Relaxed structures: P42/mnm GeO2(100) on R-3m AgScO2(01-12)

5 cells of GeO2(100) on 3 of AgScO2(01-12), with [012] along [20-2-1]; the film is strained by −0.2% and −1.8% in the plane and +1.2% along its normal. The learned potential PET-MAD placed the film on the substrate, for up to three pairs of terminations. DFT then relaxed up to 6 Å on each side of the interface, with the rest of the substrate held and the rest of the film rigid, and the same atoms of each slab alone.

The interface (21 Ag, 40 Ge, 122 O and 21 Sc atoms), relaxed in r2SCAN+rVV10:
204
Lattice="3.1994 6.4604 0 -6.3988 6.4604 0 0 0 50.4" pbc="T T F"
O -3.2 3.623 7.288
O -0.001 3.623 7.288
O -3.201 10.083 7.288
Ag -0.001 1.649 7.868
Sc -1.598 4.682 7.878
Sc 1.601 4.682 7.878
Ag -3.2 8.11 7.868
Ag -0.001 8.11 7.868
Sc -1.598 11.142 7.878
O -3.199 6.079 8.314
O 0 6.079 8.314
O -3.199 12.54 8.314
O -1.599 4.469 9.892
O 1.6 4.469 9.892
O -1.599 10.929 9.892
Sc -3.2 5.757 10.398
Sc 0 5.757 10.398
Sc -3.2 12.217 10.398
Ag -1.599 2.486 10.474
Ag -4.798 8.947 10.474
Ag -1.599 8.947 10.474
O -4.798 6.96 11.009
O -1.599 6.96 11.009
O 1.601 6.96 11.009
O -3.199 5.272 12.468
O 0 5.272 12.468
O -3.199 11.732 12.468
Ag -3.199 3.292 13.059
Ag 0 3.292 13.059
Sc -4.799 6.522 13.059
Sc -1.6 6.522 13.059
Sc 1.6 6.522 13.059
Ag -3.199 9.752 13.059
O 0 1.311 13.65
O -3.199 7.772 13.65
O 0 7.772 13.65
O -4.799 6.064 15.123
O -1.6 6.064 15.123
O 1.6 6.064 15.123
Sc 0 0.854 15.714
Ag -1.6 4.084 15.714
Ag 1.6 4.084 15.714
Sc -3.199 7.314 15.714
Sc 0 7.314 15.714
Ag -1.6 10.544 15.714
O -1.6 2.103 16.305
O -4.799 8.564 16.305
O -1.6 8.564 16.305
O 0 0.396 17.778
O -3.199 6.856 17.778
O 0 6.856 17.778
Sc -1.6 1.646 18.369
Ag -3.199 4.876 18.369
Ag 0 4.876 18.369
Sc -4.799 8.106 18.369
Sc -1.6 8.106 18.369
Ag -3.199 11.336 18.369
O 0 2.896 18.96
O -3.199 9.356 18.96
O 0 9.356 18.96
O -4.805 7.644 20.434
O -1.611 7.642 20.418
O 1.621 7.657 20.416
Sc 0.001 2.44 21.04
Ag -4.777 5.639 21.014
Ag -1.618 5.679 21.046
Ag 1.589 5.671 21.003
Sc -3.208 8.887 21.027
Sc 0.014 8.886 20.986
O -1.601 3.711 21.646
O 1.566 3.684 21.583
O -1.551 10.093 21.577
O 0.055 8.434 22.979
O -3.266 8.389 23.098
O 0.025 2.124 23.158
Ag -6.354 6.501 23.385
Ag -3.233 6.154 23.551
Sc -1.635 9.594 23.62
Sc -4.697 9.798 23.642
O -3.117 10.918 23.626
Sc -1.651 3.2 23.678
Ag -0.167 6.532 23.713
O -0.616 4.753 24.596
O -3.375 4.073 24.763
O -1.063 8.277 25.519
O -1.375 2.665 25.747
O -3.515 7.071 25.668
O -2.691 12.143 25.726
O 1.448 3.99 25.76
Ge -0.38 4.172 26.347
Ge -3.084 3.118 26.354
Ge 2.19 5.419 26.646
Ge -4.948 6.838 26.742
Ge -2.409 8.124 26.688
O 0.449 5.792 27.149
O -2.13 4.516 27.224
O -1.575 9.698 27.349
O -0.246 0.644 27.429
O -4.084 8.374 27.498
O 0.673 8.357 27.939
O 0.096 3.222 27.97
O -4.343 5.717 28.011
O -1.79 7.005 27.951
O -3.73 10.934 28.092
Ge -0.095 6.89 28.736
Ge -0.827 1.78 28.75
Ge -2.638 5.527 28.76
Ge -2.033 10.728 28.848
Ge -4.653 9.47 28.86
O -3.547 4.136 29.618
O -0.972 5.426 29.565
O 1.536 6.735 29.595
O -5.539 8.053 29.66
O -2.943 9.331 29.669
O -1.347 2.882 30.181
O 1.219 4.16 30.214
O -3.247 6.735 30.166
O -0.699 8.026 30.176
O -2.604 11.899 30.208
Ge -0.444 4.29 31.019
Ge 2.115 5.582 31.019
Ge -4.923 6.874 31.019
Ge -2.364 8.166 31.019
Ge 0.196 9.458 31.019
O -0.187 0.541 31.866
O -2.107 4.417 31.866
O 0.453 5.709 31.866
O -4.027 8.293 31.866
O -1.467 9.585 31.866
O 0.133 3.126 32.4
O -4.346 5.71 32.4
O -1.787 7.002 32.4
O 0.773 8.294 32.4
O -3.706 10.879 32.4
Ge -0.764 1.706 33.245
Ge -2.684 5.582 33.245
Ge -0.124 6.874 33.245
Ge -4.603 9.459 33.245
Ge -2.044 10.751 33.245
O -3.581 4.165 34.092
O -1.021 5.457 34.092
O 1.538 6.749 34.092
O -5.5 8.041 34.092
O -2.941 9.333 34.092
O -1.34 2.873 34.625
O 1.219 4.165 34.625
O -3.26 6.749 34.625
O -0.7 8.041 34.625
O -2.62 11.918 34.625
Ge -0.444 4.29 35.471
Ge 2.115 5.582 35.471
Ge -4.923 6.874 35.471
Ge -2.364 8.166 35.471
Ge 0.196 9.458 35.471
O -0.187 0.541 36.318
O -2.107 4.417 36.318
O 0.453 5.709 36.318
O -4.027 8.293 36.318
O -1.467 9.585 36.318
O 0.133 3.126 36.851
O -4.346 5.71 36.851
O -1.787 7.002 36.851
O 0.773 8.294 36.851
O -3.706 10.879 36.851
Ge -0.764 1.706 37.697
Ge -2.684 5.582 37.697
Ge -0.124 6.874 37.697
Ge -4.603 9.459 37.697
Ge -2.044 10.751 37.697
O -3.577 4.16 38.531
O -1.017 5.452 38.531
O 1.542 6.744 38.531
O -5.497 8.036 38.531
O -2.937 9.328 38.531
O -1.336 2.872 39.091
O 1.223 4.164 39.091
O -3.256 6.748 39.091
O -0.696 8.04 39.091
O -2.616 11.916 39.091
Ge -0.445 4.293 39.921
Ge 2.114 5.585 39.921
Ge -4.924 6.877 39.921
Ge -2.365 8.169 39.921
Ge 0.195 9.461 39.921
O -0.223 0.605 40.718
O -2.143 4.481 40.718
O 0.417 5.773 40.718
O -4.062 8.358 40.718
O -1.503 9.65 40.718
O 0.066 3.257 41.381
O -4.413 5.841 41.381
O -1.853 7.133 41.381
O 0.706 8.425 41.381
O -3.773 11.009 41.381
Ge -0.74 1.636 42.141
Ge -2.66 5.512 42.141
Ge -0.1 6.804 42.141
Ge -4.579 9.388 42.141
Ge -2.02 10.68 42.141
O 0.778 1.804 43.109
O -3.701 4.388 43.109
O -1.142 5.68 43.109
O 1.418 6.972 43.109
O -3.062 9.556 43.109

The strained slab of P42/mnm GeO2(100) alone (40 Ge and 80 O atoms), relaxed in r2SCAN+rVV10:
120
Lattice="3.1994 6.4604 0 -6.3988 6.4604 0 0 0 30.72" pbc="T T F"
O -1.44 3.095 6.622
O 1.119 4.387 6.626
O -3.359 6.971 6.628
O -0.799 8.263 6.623
O -2.72 12.139 6.628
Ge -0.403 4.226 7.585
Ge 2.156 5.52 7.586
Ge -4.882 6.812 7.586
Ge -2.321 8.105 7.585
Ge 0.238 9.395 7.584
O -0.237 0.681 8.344
O -2.157 4.556 8.343
O 0.401 5.848 8.344
O -4.074 8.433 8.344
O -1.514 9.727 8.342
O 0.116 3.195 9.004
O -4.364 5.779 9.002
O -1.805 7.072 9.004
O 0.754 8.363 9.002
O -3.724 10.947 9.003
Ge -0.75 1.718 9.799
Ge -2.669 5.594 9.799
Ge -0.11 6.886 9.8
Ge -4.588 9.47 9.8
Ge -2.028 10.763 9.799
O -3.56 4.17 10.63
O -1.001 5.461 10.63
O 1.559 6.755 10.631
O -5.48 8.045 10.63
O -2.919 9.338 10.63
O -1.322 2.876 11.188
O 1.238 4.167 11.189
O -3.242 6.752 11.189
O -0.682 8.043 11.191
O -2.601 11.92 11.189
Ge -0.43 4.301 12.023
Ge 2.13 5.593 12.023
Ge -4.909 6.885 12.023
Ge -2.35 8.177 12.023
Ge 0.21 9.469 12.023
O -0.173 0.552 12.87
O -2.093 4.428 12.87
O 0.467 5.72 12.87
O -4.012 8.304 12.87
O -1.453 9.596 12.87
O 0.147 3.137 13.403
O -4.332 5.721 13.403
O -1.772 7.013 13.403
O 0.787 8.305 13.403
O -3.692 10.889 13.403
Ge -0.75 1.717 14.249
Ge -2.669 5.593 14.249
Ge -0.11 6.885 14.249
Ge -4.589 9.47 14.249
Ge -2.03 10.762 14.249
O -3.566 4.176 15.095
O -1.007 5.468 15.095
O 1.553 6.76 15.095
O -5.486 8.052 15.095
O -2.926 9.344 15.095
O -1.326 2.884 15.628
O 1.233 4.176 15.628
O -3.246 6.76 15.628
O -0.686 8.052 15.628
O -2.606 11.928 15.628
Ge -0.43 4.301 16.474
Ge 2.13 5.593 16.474
Ge -4.909 6.885 16.474
Ge -2.35 8.177 16.474
Ge 0.21 9.469 16.474
O -0.173 0.552 17.321
O -2.093 4.428 17.321
O 0.467 5.72 17.321
O -4.012 8.304 17.321
O -1.453 9.596 17.321
O 0.147 3.137 17.855
O -4.332 5.721 17.855
O -1.772 7.013 17.855
O 0.787 8.305 17.855
O -3.692 10.889 17.855
Ge -0.75 1.717 18.7
Ge -2.669 5.593 18.7
Ge -0.11 6.885 18.7
Ge -4.589 9.47 18.7
Ge -2.03 10.762 18.7
O -3.563 4.171 19.535
O -1.003 5.463 19.535
O 1.556 6.755 19.535
O -5.482 8.047 19.535
O -2.923 9.339 19.535
O -1.322 2.883 20.094
O 1.237 4.175 20.094
O -3.242 6.759 20.094
O -0.682 8.051 20.094
O -2.602 11.927 20.094
Ge -0.431 4.304 20.924
Ge 2.128 5.596 20.924
Ge -4.91 6.888 20.924
Ge -2.351 8.18 20.924
Ge 0.209 9.472 20.924
O -0.209 0.616 21.721
O -2.128 4.492 21.721
O 0.431 5.784 21.721
O -4.048 8.369 21.721
O -1.489 9.661 21.721
O 0.081 3.268 22.384
O -4.398 5.852 22.384
O -1.839 7.144 22.384
O 0.721 8.436 22.384
O -3.759 11.02 22.384
Ge -0.726 1.647 23.144
Ge -2.646 5.523 23.144
Ge -0.086 6.815 23.144
Ge -4.565 9.399 23.144
Ge -2.006 10.691 23.144
O 0.792 1.814 24.112
O -3.687 4.399 24.112
O -1.128 5.691 24.112
O 1.432 6.983 24.112
O -3.047 9.567 24.112
